Relaxed structures from a DFT study of these cases:
- an O vacancy with added 2 H near the interface of amorphous HfO2 on amorphous In3GaZn2O8
- an O vacancy near the interface of amorphous HfO2 on amorphous In3GaZn2O8

They can include metastable forms and reference structures, such as a clean host or a free molecule. Learned potentials proposed many of the starting structures, and made any amorphous part.

A periodic cell (Ga10H2Hf40In30O159Zn20), relaxed in r2SCAN:
261
Lattice="11 0 0 0 11 0 0 0 26.6804" pbc="T T T"
O 4.327 5.74 0.319
In 1.714 9.224 0.263
O 4.941 0.04 0.509
Ga 0.838 4.088 0.729
O 3.48 8.257 0.698
H 8.164 2.973 0.865
O 10.48 5.384 0.938
In 9.566 1.957 0.96
Zn 4.992 1.868 1.125
O 0.393 7.759 1.092
O 7.013 5.277 1.413
Zn 6.87 7.314 1.397
O 7.387 9.805 1.366
O 8.812 7.363 1.578
In 9.565 9.416 1.759
O 0.5 2.619 1.872
In 4.841 9.51 1.934
O 0.65 10.203 1.865
In 1.79 0.966 1.99
O 1.925 5.051 1.983
In 3.645 6.508 2.101
O 9.201 0.436 2.445
O 3.484 2.159 2.419
Zn 5.908 4.089 2.399
In 8.872 5.218 2.383
Ga 0.712 6.455 2.398
Zn 7.199 0.407 2.458
O 6.307 2.225 2.636
O 5.384 7.61 2.73
O 3.076 10.416 2.896
O 9.18 3.259 3.098
Zn 3.022 3.815 3.297
O 2.1 7.359 3.263
O 4.605 5.02 3.437
O 5.725 10.652 3.564
O 10.495 5.967 3.677
In 1.495 9.256 3.693
Zn 4.199 0.852 3.811
O 10.227 9.127 3.872
Zn 7.686 2.487 4.04
In 0.001 3.455 4.104
O 0.677 1.308 4.253
O 7.879 5.644 4.28
In 9.915 0.175 4.487
In 5.768 6.573 4.653
In 9.216 7.406 4.661
O 1.883 3.975 4.814
O 7.956 0.685 4.937
O 7.257 8.115 4.85
In 6.606 9.938 5.361
O 3.472 1.343 5.475
O 3.823 6.928 5.652
O 1.822 9.307 5.749
O 7.072 3.12 5.77
O 9.832 3.772 5.779
Ga 8.098 4.688 5.918
In 1.517 1.162 6.229
In 2.615 5.291 6.252
O 4.719 9.719 6.35
O 6.289 5.533 6.381
O 10.628 0.063 6.5
Ga 3.332 8.477 6.514
O 9.872 7.938 6.556
Ga 4.233 0.429 6.896
Zn 5.492 3.606 6.903
In 7.618 1.423 6.997
Zn 0.284 9.187 6.96
O 7.457 10.352 7.223
O 5.547 1.57 7.42
O 3.811 4.235 7.526
O 1.017 5.565 7.498
O 8.743 5.337 7.561
In 10.585 4.016 7.741
O 2.709 0.31 7.892
O 0.843 2.265 7.929
Ga 9.119 7.084 7.962
O 9.068 2.325 8.121
Zn 6.372 6.068 8.194
O 2.842 8.101 8.255
In 10.316 0.59 8.564
O 6.313 4.075 8.828
O 7.513 7.593 8.771
O 0.485 9.768 8.842
Zn 1.467 6.753 8.985
In 7.01 9.702 9.12
Zn 2.127 1.94 9.35
O 10.401 7.037 9.296
Zn 5.395 1.31 9.428
In 2.629 9.802 9.508
In 4.303 4.467 9.579
O 4.939 10.376 9.608
O 7.263 1.168 9.705
O 9.052 10.032 9.74
In 8.008 3.366 9.758
O 10.052 4.247 9.83
O 5.27 6.433 9.837
O 3.973 2.444 9.889
O 2.642 5.662 10.244
Ga 10.506 8.809 10.253
O 10.433 1.206 10.523
O 2.31 0.453 10.732
O 1.337 8.038 10.692
Ga 9.798 5.921 10.791
In 7.01 7.077 11.007
In 3.763 7.207 11.108
O 1.65 2.963 11.196
O 8.002 5.266 11.167
O 6.631 9.104 11.186
In 8.532 0.564 11.251
O 9.159 7.668 11.345
In 10.602 3.034 11.603
O 3.526 9.158 11.631
Ga 5.131 10.132 11.575
Zn 0.766 0.385 11.843
O 8.484 2.69 11.763
In 3.553 1.922 11.93
O 4.059 4.08 12.079
In 2.029 4.795 12.108
O 10.81 9.694 12.076
O 5.426 0.895 12.236
O 10.871 5.253 12.185
O 5.395 6.769 12.545
In 1.357 8.357 12.777
Zn 8.048 4.219 12.895
O 8.079 10.702 13.047
O 10.811 1.502 13.148
In 9.141 8.801 13.111
O 2.586 6.595 13.188
Ga 4.988 5.105 13.252
O 2.602 0.982 13.559
O 5.212 9.853 13.676
O 6.397 4.093 13.791
O 10.725 7.516 13.878
O 1.227 3.927 13.955
Zn 5.88 8.049 13.986
O 7.73 7.695 14.066
Hf 6.363 0.423 14.21
Zn 3.384 10.361 14.323
O 9.203 4.594 14.398
Hf 10.981 5.599 14.375
Zn 9.777 0.704 14.668
Hf 1.179 2.029 14.676
O 2.243 8.767 14.678
O 4.311 5.289 14.988
O 5.197 1.928 15.083
Hf 3.147 6.985 15.337
O 8.077 0.442 15.395
O 0.479 10.93 15.368
O 10.431 2.414 15.646
Zn 8.29 6.703 15.56
O 4.903 7.971 15.67
Hf 5.808 3.895 15.76
O 1.497 5.911 15.826
O 2.469 2.363 16.206
O 10.005 5.954 16.246
O 5.857 10.755 16.167
O 3.12 10.706 16.279
O 7.474 2.808 16.363
Hf 9.256 3.853 16.404
O 6.934 5.456 16.368
Hf 1.368 9.722 16.643
Hf 4.337 1.194 16.828
O 7.645 7.945 17.032
Hf 5.819 8.935 17.197
Hf 7.787 0.92 17.311
O 4.633 3.42 17.338
O 2.52 7.818 17.284
O 10.813 8.286 17.36
O 0.161 4.11 17.559
Hf 0.662 6.416 17.648
O 9.481 10.674 17.64
Hf 2.045 3.315 17.886
O 9.259 2.081 18.192
O 8.635 4.646 18.184
O 5.933 1.27 18.286
Hf 7.078 6.011 18.334
Hf 9.049 8.798 18.314
O 5.316 7.378 18.421
O 4.5 9.894 18.526
O 7.233 10.028 18.521
O 1.302 10.652 18.455
O 3.365 1.865 18.656
O 2.204 5.178 18.706
O 0.904 2.127 19.082
Hf 10.499 0.554 19.187
O 5.995 4.8 19.346
Hf 3.603 8.135 19.343
Hf 5.227 2.988 19.414
Hf 10.074 3.667 19.383
O 10.695 5.859 19.478
O 8.359 7.174 19.46
O 1.49 7.702 19.72
O 10.006 9.462 19.991
Hf 5.917 10.703 20.035
Hf 2.506 0.651 20.065
O 6.842 2.402 20.43
O 9.824 1.923 20.634
Hf 1.538 5.759 20.626
O 3.63 6.577 20.65
O 4.518 1.03 20.71
O 8.728 4.488 20.68
O 2.73 9.688 20.716
O 5.113 9.042 20.915
O 0.635 0.165 20.977
O 0.487 3.971 21.004
O 4.272 3.675 21.112
Hf 9.316 6.326 21.105
Hf 0.716 9.055 21.171
O 7.351 10.657 21.394
O 2.286 1.902 21.69
Hf 7.509 3.456 21.902
O 0.116 6.961 21.862
Hf 0.284 2.113 22.043
O 8.013 7.558 22.043
Hf 4.399 5.467 22.199
O 6.416 5.148 22.365
O 2.265 5.609 22.525
Hf 4.116 2.13 22.625
Hf 3.925 9.111 22.579
Hf 8.239 9.456 22.599
O 1.98 8.539 22.8
O 10.247 9.369 22.782
O 8.883 5.353 23.031
O 4.182 0.019 23.104
O 6.197 2.28 23.129
O 8.964 2.535 23.118
O 4.819 7.326 23.262
O 4.067 4.025 23.616
O 0.596 0.662 23.71
O 0.458 3.243 23.744
Hf 7.26 6.514 23.777
Hf 1.354 6.853 23.811
O 7.287 8.58 24.214
O 8.603 10.841 24.197
Hf 7.54 1.625 24.46
O 3.213 1.837 24.549
Hf 9.752 4.174 24.472
Hf 10.521 10.239 24.68
O 3.778 9.173 24.833
O 6.128 0.182 24.938
O 10.921 5.906 24.883
O 5.773 5.743 25.008
O 2.806 6.28 25.031
O 7.979 3.434 25.227
O 0.595 8.504 25.22
Hf 4.084 0.109 25.253
Hf 1.144 1.913 25.253
O 8.401 6.176 25.483
Hf 3.89 4.288 25.599
Hf 4.49 7.343 25.569
Hf 7.273 9.807 25.975
O 10.65 3.21 26.108
O 10.705 0.645 26.16
O 9.282 9.117 26.18
O 2.199 3.486 26.297
Zn 6.855 4.591 26.29
O 2.284 0.277 26.425
H 7.972 0.802 26.35
O 5.305 3.155 26.429
Hf 10.011 7.077 26.351
O 6.057 8.251 26.537

A periodic cell (Ga10H2Hf40In30O159Zn20, charge +2), relaxed in r2SCAN:
261
Lattice="11 0 0 0 11 0 0 0 26.6804" pbc="T T T"
H 8.057 1.401 0.121
In 1.791 9.192 0.221
O 4.425 5.583 0.314
O 4.051 0.191 0.566
O 3.575 8.236 0.63
Ga 0.887 4.098 0.721
O 10.509 5.447 0.914
In 9.637 1.921 0.987
Zn 4.854 1.871 1.108
O 0.414 7.832 1.148
O 6.834 9.947 1.168
O 7.034 5.424 1.507
Zn 6.904 7.574 1.567
O 8.834 7.504 1.722
In 9.869 9.396 1.777
O 0.882 10.275 1.833
O 1.981 5.091 1.918
In 4.772 9.671 1.946
O 0.55 2.683 1.95
In 3.739 6.522 2.035
O 9.204 0.299 2.412
Zn 7.224 0.398 2.382
In 1.815 1.047 2.409
O 6.387 2.28 2.362
Zn 5.938 4.138 2.376
In 8.907 5.332 2.38
Ga 0.782 6.466 2.399
O 3.537 2.252 2.559
O 9.099 3.227 2.771
O 5.341 7.739 2.761
O 2.19 7.353 3.222
O 3.139 10.467 3.175
Zn 3.048 3.94 3.357
O 4.662 5.082 3.428
O 5.777 10.787 3.587
O 10.561 5.935 3.666
In 1.617 9.202 3.809
Zn 7.672 2.499 3.938
O 10.391 9.129 3.901
Zn 4.298 0.954 3.958
In 10.963 3.508 4.023
O 0.657 1.327 4.277
O 7.934 5.687 4.268
In 9.923 0.135 4.54
In 5.763 6.644 4.657
In 9.247 7.433 4.651
O 1.835 4.039 4.801
O 7.29 8.183 4.754
O 7.998 0.749 4.892
In 6.617 9.976 5.363
O 3.465 1.419 5.564
O 7.01 3.144 5.648
O 9.76 3.687 5.663
O 3.84 6.954 5.686
Ga 8.062 4.697 5.878
O 1.852 9.257 5.852
In 1.518 1.191 6.289
In 2.6 5.322 6.268
O 6.308 5.568 6.351
O 4.741 9.751 6.374
O 10.662 0.063 6.516
O 9.857 7.978 6.544
Ga 3.384 8.48 6.61
In 7.617 1.485 6.945
Zn 5.473 3.62 6.88
Ga 4.237 0.447 6.965
Zn 0.295 9.176 7.014
O 7.502 10.405 7.193
O 5.565 1.605 7.415
O 3.812 4.272 7.519
O 8.795 5.34 7.472
O 0.981 5.588 7.478
In 10.563 4.018 7.69
O 2.697 0.314 7.925
O 0.834 2.298 7.943
Ga 9.117 7.087 7.941
O 9.071 2.355 8.074
Zn 6.341 6.089 8.176
O 2.887 8.09 8.341
In 10.28 0.593 8.572
O 7.507 7.603 8.73
O 6.324 4.098 8.782
O 0.482 9.781 8.87
Zn 1.446 6.745 9.002
In 7.016 9.721 9.089
O 10.389 7.055 9.279
Zn 5.42 1.349 9.448
Zn 2.1 1.972 9.391
In 2.612 9.822 9.545
In 4.308 4.472 9.58
O 4.966 10.412 9.573
O 7.288 1.216 9.688
In 8.008 3.388 9.746
O 9.042 10.052 9.729
O 10.041 4.266 9.802
O 5.271 6.434 9.822
O 3.971 2.455 9.889
O 2.637 5.662 10.238
Ga 10.491 8.818 10.267
O 10.428 1.224 10.518
O 1.315 8.028 10.716
O 2.303 0.477 10.759
Ga 9.791 5.933 10.777
In 7 7.093 10.997
O 7.992 5.283 11.148
In 3.752 7.228 11.061
In 8.521 0.591 11.25
O 1.643 2.982 11.2
O 6.633 9.118 11.161
O 9.152 7.683 11.336
In 10.596 3.057 11.591
O 3.532 9.176 11.591
Ga 5.137 10.148 11.55
O 8.485 2.715 11.754
Zn 0.749 0.401 11.855
In 3.555 1.934 11.945
O 4.051 4.09 12.077
In 2.026 4.811 12.111
O 10.795 9.71 12.083
O 5.43 0.902 12.221
O 10.864 5.27 12.175
O 5.372 6.784 12.526
In 1.334 8.361 12.793
Zn 8.043 4.239 12.877
O 8.065 10.721 13.036
O 10.795 1.527 13.149
In 9.12 8.816 13.107
Ga 4.989 5.118 13.241
O 2.567 6.605 13.213
O 2.594 1.009 13.582
O 5.189 9.863 13.67
O 6.394 4.094 13.771
O 10.698 7.532 13.889
O 1.208 3.941 13.956
Zn 5.851 8.057 13.975
O 7.705 7.717 14.063
Hf 6.36 0.408 14.206
Zn 3.368 10.376 14.333
O 9.187 4.622 14.389
Hf 10.969 5.612 14.364
Zn 9.748 0.727 14.65
Hf 1.157 2.046 14.682
O 2.224 8.777 14.698
O 4.323 5.289 14.987
O 5.192 1.92 15.064
Hf 3.144 6.971 15.322
O 8.078 0.371 15.406
O 0.461 10.958 15.365
Zn 8.279 6.718 15.542
O 10.387 2.422 15.662
Hf 5.819 3.875 15.734
O 4.89 7.977 15.671
O 1.482 5.923 15.825
O 2.436 2.383 16.228
O 5.84 10.751 16.178
O 9.989 5.954 16.256
O 3.099 10.716 16.299
O 7.483 2.767 16.356
Hf 9.22 3.878 16.386
O 6.981 5.41 16.357
Hf 1.334 9.734 16.614
Hf 4.34 1.199 16.816
O 7.638 7.916 17.054
Hf 5.818 8.929 17.202
Hf 7.796 0.883 17.313
O 4.669 3.38 17.323
O 2.523 7.808 17.306
O 10.806 8.274 17.356
O 0.113 4.081 17.579
Hf 0.625 6.398 17.63
O 9.509 10.64 17.669
Hf 1.985 3.281 17.919
O 8.608 4.601 18.21
O 5.95 1.252 18.297
O 9.206 2.005 18.323
Hf 7.057 5.992 18.323
Hf 9.053 8.769 18.332
O 5.292 7.348 18.393
O 7.245 10.005 18.512
O 1.301 10.627 18.46
O 4.496 9.863 18.571
O 3.351 1.851 18.654
O 2.176 5.166 18.686
O 0.848 2.095 19.136
Hf 3.533 8.094 19.222
Hf 10.477 0.5 19.254
O 5.972 4.779 19.338
Hf 5.222 2.96 19.381
Hf 10.032 3.625 19.392
O 10.657 5.851 19.477
O 8.331 7.138 19.483
O 1.436 7.691 19.718
Hf 2.554 0.537 20.006
O 10.015 9.423 20.029
Hf 6.004 10.704 20.069
O 6.792 2.383 20.516
Hf 1.523 5.767 20.595
O 3.611 6.591 20.604
O 4.543 0.988 20.696
O 8.721 4.426 20.732
O 2.8 9.594 20.721
O 9.809 1.901 20.795
O 0.702 0.112 20.976
O 0.505 3.992 20.97
O 5.302 9.084 21.011
O 4.231 3.629 21.06
Hf 9.321 6.286 21.084
Hf 0.738 9.026 21.215
O 7.53 10.733 21.342
O 2.341 1.839 21.618
O 0.108 6.923 21.899
Hf 0.411 2.151 21.966
Hf 7.485 3.415 21.957
Hf 4.376 5.422 22.088
O 8.143 7.583 22.085
O 6.402 5.121 22.259
O 2.275 5.583 22.486
Hf 4.028 9.05 22.543
Hf 4.111 2.092 22.57
Hf 8.308 9.538 22.626
O 2.038 8.488 22.837
O 10.319 9.381 22.844
O 8.783 5.23 23.072
O 4.269 10.994 23.093
O 4.903 7.213 23.186
O 6.107 2.361 23.28
H 9.052 1.567 23.413
O 8.686 2.462 23.515
O 0.281 0.814 23.615
O 4.012 4.006 23.55
Hf 7.172 6.555 23.631
O 0.331 3.287 23.722
Hf 1.372 6.803 23.786
O 7.095 8.642 24.055
O 8.606 10.74 24.356
O 3.099 1.809 24.463
Hf 9.72 4.246 24.582
O 4.007 9.078 24.746
Hf 10.62 10.236 24.744
O 5.76 5.633 24.911
O 10.948 5.847 24.914
O 2.854 6.204 25.023
Hf 6.925 2.071 25.051
Hf 3.913 0.05 25.164
Hf 1.061 1.916 25.167
O 0.509 8.335 25.239
O 6.075 0.228 25.37
O 8.415 6.418 25.39
Hf 3.894 4.25 25.513
Hf 4.557 7.284 25.528
O 1.877 10.743 25.484
O 7.995 3.706 25.599
Hf 7.306 9.658 25.838
O 5.339 2.852 26.108
O 10.72 0.697 26.229
O 10.632 3.218 26.193
O 2.212 3.427 26.268
Zn 6.995 5.212 26.326
Hf 10.078 7.112 26.321
O 9.315 9.17 26.317
O 6.254 7.966 26.407

A periodic cell (Ga10H2Hf40In30O159Zn20, charge +2), relaxed in r2SCAN:
261
Lattice="11 0 0 0 11 0 0 0 26.6804" pbc="T T T"
O 4.366 5.725 0.304
In 1.702 9.222 0.317
O 5.033 0.037 0.455
Ga 0.847 4.104 0.741
O 3.49 8.261 0.692
O 10.505 5.408 0.916
In 9.625 1.887 0.988
Zn 5.044 1.893 1.119
O 0.348 7.798 1.158
O 7.016 5.23 1.413
Zn 6.85 7.262 1.419
O 7.436 9.827 1.357
O 8.789 7.36 1.562
In 9.6 9.381 1.803
O 0.567 2.64 1.91
In 4.848 9.515 1.934
O 0.676 10.217 1.913
O 1.947 5.064 1.971
In 1.818 0.97 2.1
In 3.663 6.493 2.086
O 3.557 2.147 2.438
In 8.887 5.281 2.352
Ga 0.733 6.457 2.422
Zn 7.242 0.381 2.519
O 9.242 0.418 2.465
O 6.459 2.242 2.49
Zn 5.955 4.088 2.515
O 5.386 7.611 2.721
O 9.141 3.211 2.753
O 3.111 10.397 2.907
Zn 3.041 3.801 3.314
O 2.128 7.359 3.254
O 4.61 5.023 3.451
O 5.743 10.648 3.558
O 10.5 5.931 3.674
In 1.517 9.242 3.724
Zn 4.215 0.819 3.857
O 10.232 9.087 3.886
Zn 7.779 2.491 3.999
In 10.994 3.405 4.003
O 0.699 1.264 4.231
O 7.867 5.611 4.228
In 9.936 0.125 4.532
In 5.746 6.586 4.67
In 9.221 7.372 4.7
O 1.854 3.963 4.783
O 7.263 8.098 4.829
O 7.972 0.679 4.896
In 6.615 9.917 5.373
O 3.481 1.339 5.494
O 9.751 3.626 5.622
O 7.023 3.1 5.681
O 3.817 6.921 5.653
O 1.832 9.302 5.762
Ga 8.053 4.662 5.87
In 1.528 1.158 6.242
In 2.598 5.273 6.24
O 4.724 9.712 6.344
O 6.303 5.525 6.368
O 10.652 0.052 6.509
Ga 3.339 8.467 6.534
O 9.874 7.963 6.563
Ga 4.238 0.416 6.926
Zn 5.477 3.589 6.898
In 7.609 1.435 6.965
Zn 0.311 9.173 6.995
O 7.476 10.362 7.209
O 5.552 1.573 7.415
O 8.827 5.33 7.425
O 3.81 4.248 7.517
O 0.982 5.545 7.455
In 10.561 3.981 7.669
O 2.705 0.296 7.899
O 0.842 2.268 7.914
Ga 9.133 7.063 7.952
O 9.067 2.332 8.073
Zn 6.335 6.074 8.184
O 2.819 8.091 8.259
In 10.295 0.583 8.566
O 7.52 7.564 8.743
O 6.324 4.088 8.796
O 0.48 9.771 8.858
Zn 1.452 6.721 8.974
In 7.018 9.682 9.106
O 10.408 7.027 9.286
Zn 5.409 1.312 9.44
Zn 2.114 1.946 9.36
In 2.617 9.793 9.529
In 4.302 4.464 9.58
O 4.963 10.377 9.585
O 7.281 1.2 9.692
O 9.044 10.033 9.732
In 8.003 3.362 9.757
O 10.031 4.247 9.791
O 5.26 6.434 9.83
O 3.975 2.441 9.88
O 2.632 5.657 10.233
Ga 10.501 8.803 10.26
O 10.425 1.208 10.516
O 2.305 0.458 10.737
O 1.337 8.036 10.703
Ga 9.791 5.911 10.78
In 7 7.068 11.009
In 3.746 7.205 11.106
O 1.647 2.966 11.189
O 7.995 5.261 11.162
O 6.641 9.099 11.176
In 8.522 0.568 11.251
O 9.158 7.664 11.332
In 10.598 3.039 11.583
O 3.536 9.164 11.61
Ga 5.142 10.13 11.564
Zn 0.756 0.389 11.843
O 8.487 2.693 11.766
In 3.554 1.921 11.929
O 4.057 4.084 12.072
In 2.025 4.797 12.106
O 10.798 9.698 12.077
O 5.432 0.893 12.224
O 10.863 5.244 12.177
O 5.385 6.774 12.542
In 1.344 8.361 12.788
Zn 8.051 4.219 12.896
O 8.069 10.707 13.047
In 9.126 8.8 13.102
O 10.816 1.515 13.151
Ga 4.986 5.106 13.248
O 2.58 6.602 13.195
O 2.609 0.999 13.573
O 5.206 9.86 13.683
O 6.398 4.101 13.793
O 10.712 7.516 13.878
O 1.231 3.941 13.96
Zn 5.868 8.052 13.986
O 7.719 7.705 14.072
Hf 6.365 0.423 14.206
Zn 3.379 10.369 14.329
O 9.193 4.613 14.409
Hf 10.976 5.602 14.371
Zn 9.774 0.726 14.664
Hf 1.179 2.043 14.676
O 2.233 8.776 14.694
O 4.316 5.297 14.99
O 5.202 1.935 15.089
Hf 3.147 6.987 15.336
O 8.08 0.448 15.399
O 0.478 10.954 15.384
Zn 8.289 6.715 15.56
O 10.427 2.436 15.661
O 4.899 7.981 15.681
Hf 5.814 3.904 15.756
O 1.495 5.923 15.835
O 2.466 2.375 16.22
O 5.865 10.767 16.187
O 10.004 5.965 16.259
O 3.121 10.715 16.297
O 7.478 2.814 16.385
Hf 9.249 3.871 16.411
O 6.947 5.456 16.383
Hf 1.363 9.742 16.644
Hf 4.337 1.21 16.826
O 7.645 7.955 17.05
Hf 5.821 8.943 17.2
Hf 7.786 0.924 17.313
O 4.648 3.431 17.348
O 2.525 7.822 17.313
O 10.813 8.296 17.378
O 0.148 4.119 17.583
Hf 0.649 6.423 17.64
O 9.485 10.683 17.659
Hf 2.03 3.323 17.895
O 9.247 2.078 18.247
O 8.636 4.651 18.213
O 5.928 1.278 18.304
Hf 7.074 6.015 18.344
Hf 9.049 8.809 18.326
O 5.31 7.379 18.426
O 4.498 9.897 18.55
O 1.294 10.662 18.479
O 7.236 10.038 18.55
O 3.361 1.888 18.672
O 2.195 5.186 18.722
O 0.894 2.141 19.118
Hf 10.485 0.565 19.216
Hf 3.59 8.137 19.311
Hf 5.221 2.994 19.405
Hf 10.07 3.674 19.4
O 6.013 4.797 19.386
O 10.693 5.873 19.504
O 8.352 7.183 19.479
O 1.48 7.724 19.752
O 9.99 9.479 20.026
Hf 5.921 10.721 20.042
Hf 2.5 0.653 20.056
O 6.812 2.378 20.473
Hf 1.537 5.78 20.624
O 3.628 6.587 20.648
O 4.503 1.028 20.734
O 9.819 1.942 20.703
O 8.739 4.5 20.717
O 2.739 9.699 20.739
O 5.134 9.059 20.939
O 0.641 0.184 21
O 0.498 3.988 21.037
O 4.28 3.675 21.128
Hf 9.321 6.351 21.103
Hf 0.716 9.078 21.181
O 7.312 10.705 21.471
O 2.301 1.897 21.72
Hf 7.487 3.478 21.889
O 0.11 6.988 21.897
Hf 0.314 2.149 22.054
O 8.036 7.604 22.069
Hf 4.393 5.479 22.179
O 6.416 5.178 22.361
O 2.271 5.632 22.533
Hf 4.116 2.142 22.623
Hf 3.932 9.128 22.559
Hf 8.237 9.5 22.628
O 1.973 8.583 22.833
O 10.235 9.415 22.82
O 8.88 5.376 23.059
O 4.351 0.021 23.168
O 6.223 2.327 23.235
O 8.905 2.615 23.222
O 4.777 7.352 23.266
O 4.05 4.025 23.611
O 0.572 0.681 23.736
O 0.414 3.261 23.806
Hf 7.266 6.546 23.759
Hf 1.36 6.88 23.795
H 5.899 0.016 23.937
O 7.226 8.63 24.212
O 8.571 10.905 24.324
O 3.149 1.806 24.527
Hf 9.751 4.261 24.523
Hf 7.601 1.808 24.553
Hf 10.511 10.246 24.7
O 6.129 0.198 24.887
O 10.954 5.918 24.907
O 3.761 9.202 24.857
O 5.765 5.772 24.969
O 2.802 6.286 25.047
Hf 3.982 0.118 25.338
Hf 1.115 1.916 25.272
O 0.584 8.511 25.267
O 8.049 3.521 25.453
O 8.418 6.252 25.461
Hf 4.47 7.352 25.547
Hf 3.858 4.293 25.578
Hf 7.286 9.73 26.017
O 10.742 0.607 26.204
O 10.582 3.168 26.2
O 9.26 9.111 26.186
O 5.289 3.097 26.317
O 2.166 3.5 26.274
Zn 6.723 4.658 26.292
Hf 10.031 7.098 26.352
O 2.292 0.288 26.496
O 6.077 8.22 26.544
H 8.044 1.195 26.621
